Relaxed structures from a DFT study of B substituting for Si at the coincidence interface of tetragonal WSi2(110) with Si-terminated 3C-SiC(111)

They can include metastable forms and reference structures, such as a clean host or a free molecule. Learned potentials proposed many of the starting structures, and made any amorphous part.

A slab (BC36Si83W24, net moment 5.7 μB), relaxed in r2SCAN with the first 30 atoms held:
144
Lattice="9.0288 0 0 4.4595 7.8506 0 0 0 34.72" pbc="T T F"
Si 7.448 2.585 14.011
Si 13.433 7.814 14.011
Si 4.469 2.589 14.061
Si 10.497 2.604 14.068
Si 5.922 5.197 14.061
Si 11.966 5.221 14.061
Si 8.931 5.202 14.188
Si 7.412 7.81 14.188
Si 10.431 7.822 14.177
C 8.975 1.719 14.557
C 4.418 4.321 14.622
C 2.96 1.752 14.811
C 5.986 1.759 14.758
C 7.391 4.272 14.752
C 10.493 4.323 14.811
C 5.844 6.931 14.752
C 8.92 6.942 14.765
C 11.994 6.95 14.758
Si 8.912 1.682 16.43
Si 4.374 4.296 16.503
Si 4.36 1.635 16.777
W 6.633 2.964 16.818
Si 11.082 5.598 16.777
W 4.332 6.918 16.818
Si 2.108 0.339 16.876
Si 6.671 0.378 16.922
W 2.113 2.98 16.853
Si 8.843 4.28 16.876
Si 6.616 5.601 16.881
W 8.863 6.908 16.993
B 2.948 3.465 5.174
Si 4.376 2.64 6.444
Si 2.936 5.114 6.444
Si 1.537 2.644 6.464
Si 7.471 2.605 6.464
Si 10.433 7.822 6.451
Si 13.463 7.823 6.462
Si 2.979 0.008 6.592
Si 5.928 5.199 6.582
Si 8.986 5.2 6.591
C 5.936 1.736 7.028
C 9.009 1.738 7.038
C 11.949 6.918 7.028
C 7.458 4.334 7.133
C 5.931 6.957 7.133
C 8.948 6.957 7.14
C 2.964 1.714 7.237
C 4.453 4.341 7.214
C 10.462 4.344 7.236
Si 5.948 1.722 8.976
Si 8.989 1.726 8.983
Si 7.455 4.333 9.047
Si 11.943 6.935 8.976
Si 5.929 6.956 9.047
Si 2.963 1.718 9.081
Si 4.443 4.336 9.055
Si 10.465 4.341 9.08
Si 8.944 6.955 9.053
C 7.468 0.841 9.581
C 1.45 0.847 9.671
C 4.474 0.839 9.69
C 2.948 3.465 9.696
C 5.95 3.453 9.652
C 8.96 3.455 9.671
C 4.42 6.081 9.652
C 7.442 6.081 9.683
C 10.447 6.089 9.69
Si 7.463 0.838 11.51
Si 5.949 3.453 11.535
Si 4.419 6.081 11.535
Si 1.451 0.847 11.561
Si 4.466 0.829 11.591
Si 2.947 3.465 11.564
Si 8.961 3.457 11.561
Si 7.442 6.081 11.592
Si 10.435 6.088 11.591
C 7.451 2.578 12.136
C 13.429 7.819 12.136
C 4.45 2.575 12.185
C 10.482 2.595 12.184
C 5.93 5.201 12.171
C 8.941 5.186 12.246
C 11.944 5.212 12.185
C 7.404 7.826 12.246
C 10.442 7.827 12.24
Si 10.026 2.33 19.028
Si 3.221 3.625 19.023
W 3.254 1.013 19.134
W 7.768 1.016 19.143
Si 5.502 2.343 19.059
Si 7.74 3.605 19.079
W 5.478 4.939 19.118
W 9.995 4.943 19.134
Si 7.726 6.247 19.143
Si 12.261 6.241 19.059
Si 5.436 7.564 19.079
Si 9.984 7.561 19.142
Si 2.132 0.367 21.361
Si 6.658 0.37 21.362
Si 4.368 1.668 21.364
Si 8.889 1.669 21.369
W 2.11 2.978 21.37
W 6.622 2.977 21.379
Si 4.359 4.287 21.354
Si 8.879 4.287 21.361
Si 6.59 5.586 21.359
Si 11.115 5.588 21.364
W 4.338 6.902 21.379
W 8.854 6.903 21.398
W 3.254 1.009 23.632
W 7.773 1.019 23.645
Si 5.502 2.324 23.637
Si 10.019 2.326 23.634
Si 3.225 3.627 23.645
Si 7.75 3.632 23.643
W 5.483 4.941 23.623
W 9.992 4.946 23.632
Si 7.731 6.25 23.645
Si 12.245 6.25 23.637
Si 5.464 7.559 23.643
Si 9.978 7.558 23.651
W 2.134 2.991 25.836
Si 6.659 0.371 25.945
Si 4.366 1.664 25.937
W 6.619 2.982 25.871
Si 4.351 4.282 25.906
Si 6.609 5.597 25.908
Si 11.111 5.588 25.937
W 4.341 6.896 25.871
W 8.855 6.904 25.886
Si 2.112 0.394 25.961
Si 8.905 1.678 25.967
Si 8.893 4.256 25.961
W 5.462 4.929 28.017
W 3.243 0.998 28.086
W 7.78 1.023 28.079
W 9.977 4.941 28.086
Si 5.514 2.366 28.192
Si 3.184 3.603 28.188
Si 7.678 3.646 28.225
Si 7.71 6.237 28.189
Si 12.288 6.239 28.192
Si 5.441 7.489 28.225
Si 9.957 7.545 28.182

A slab (BC36Si83W24, net moment 8.7 μB), relaxed in r2SCAN with the first 30 atoms held:
144
Lattice="9.0288 0 0 4.4595 7.8506 0 0 0 34.72" pbc="T T F"
Si 7.448 2.585 14.011
Si 13.433 7.814 14.011
Si 4.469 2.589 14.061
Si 10.497 2.604 14.068
Si 5.922 5.197 14.061
Si 11.966 5.221 14.061
Si 8.931 5.202 14.188
Si 7.412 7.81 14.188
Si 10.431 7.822 14.177
C 8.975 1.719 14.557
C 4.418 4.321 14.622
C 2.96 1.752 14.811
C 5.986 1.759 14.758
C 7.391 4.272 14.752
C 10.493 4.323 14.811
C 5.844 6.931 14.752
C 8.92 6.942 14.765
C 11.994 6.95 14.758
Si 8.912 1.682 16.43
Si 4.374 4.296 16.503
Si 4.36 1.635 16.777
W 6.633 2.964 16.818
Si 11.082 5.598 16.777
W 4.332 6.918 16.818
Si 2.108 0.339 16.876
Si 6.671 0.378 16.922
W 2.113 2.98 16.853
Si 8.843 4.28 16.876
Si 6.616 5.601 16.881
W 8.863 6.908 16.993
Si 4.46 2.591 6.5
Si 7.47 2.596 6.519
Si 10.482 2.595 6.518
Si 5.953 5.214 6.507
Si 8.958 5.214 6.513
Si 11.963 5.212 6.5
Si 7.436 7.827 6.513
Si 10.44 7.826 6.509
Si 13.454 7.827 6.519
C 2.962 1.719 7.138
C 5.965 1.719 7.133
C 8.979 1.72 7.139
C 4.445 4.337 7.112
C 7.456 4.34 7.141
C 10.465 4.34 7.138
C 5.935 6.954 7.141
C 8.941 6.954 7.145
C 11.948 6.952 7.133
Si 2.961 1.717 9.036
Si 5.96 1.715 9.031
Si 8.976 1.719 9.037
Si 4.443 4.336 9.01
Si 7.455 4.34 9.04
Si 10.463 4.34 9.036
Si 11.943 6.949 9.031
Si 5.934 6.952 9.04
Si 8.938 6.952 9.043
C 5.944 3.463 9.648
C 4.426 6.072 9.648
C 1.459 0.846 9.667
C 4.463 0.838 9.685
C 7.467 0.841 9.655
C 2.947 3.465 9.654
C 8.964 3.465 9.667
C 7.441 6.081 9.689
C 10.44 6.08 9.685
Si 7.463 0.839 11.543
Si 2.946 3.465 11.542
Si 5.946 3.46 11.534
Si 4.424 6.075 11.534
Si 1.458 0.846 11.559
Si 4.459 0.829 11.589
Si 8.964 3.464 11.559
Si 7.442 6.081 11.593
Si 10.431 6.082 11.589
C 7.451 2.586 12.139
C 13.436 7.815 12.139
C 4.448 2.577 12.179
C 10.484 2.597 12.177
C 5.932 5.203 12.176
C 11.945 5.209 12.179
C 10.436 7.824 12.243
C 8.94 5.187 12.251
C 7.405 7.825 12.251
Si 10.027 2.331 19.027
Si 3.221 3.625 19.024
W 3.253 1.014 19.135
W 7.769 1.017 19.144
Si 5.502 2.343 19.058
Si 7.74 3.605 19.079
W 5.478 4.938 19.12
W 9.996 4.942 19.136
Si 7.727 6.247 19.144
Si 12.262 6.241 19.058
Si 5.436 7.564 19.079
Si 9.983 7.561 19.141
Si 2.134 0.366 21.358
Si 6.658 0.37 21.358
Si 4.369 1.667 21.362
Si 8.89 1.669 21.367
W 2.111 2.979 21.378
W 6.622 2.979 21.381
Si 4.361 4.288 21.355
Si 8.879 4.289 21.358
Si 6.588 5.585 21.361
Si 11.115 5.59 21.362
W 4.34 6.901 21.381
W 8.853 6.903 21.4
W 3.251 1.016 23.639
W 7.771 1.018 23.635
Si 5.502 2.328 23.636
Si 10.022 2.328 23.639
Si 3.231 3.63 23.639
Si 7.746 3.631 23.638
W 5.482 4.941 23.644
W 9.997 4.939 23.639
Si 7.728 6.248 23.645
Si 12.249 6.248 23.636
Si 5.461 7.556 23.638
Si 9.978 7.558 23.643
Si 2.133 0.355 25.932
Si 6.654 0.368 25.912
Si 4.371 1.666 25.921
Si 8.893 1.671 25.92
W 2.11 2.978 25.899
W 6.622 2.973 25.88
Si 4.363 4.289 25.942
Si 8.869 4.293 25.932
Si 6.594 5.588 25.939
Si 11.114 5.591 25.922
W 4.334 6.904 25.88
W 8.853 6.903 25.888
W 7.787 1.026 28.048
W 3.277 0.943 28.055
W 5.475 4.936 28.074
W 9.944 4.998 28.055
B 8.364 6.62 28.142
Si 5.545 2.35 28.211
Si 10.075 2.358 28.245
Si 3.212 3.62 28.219
Si 7.697 3.593 28.234
Si 12.29 6.274 28.21
Si 5.407 7.531 28.234
Si 10.076 7.615 28.231
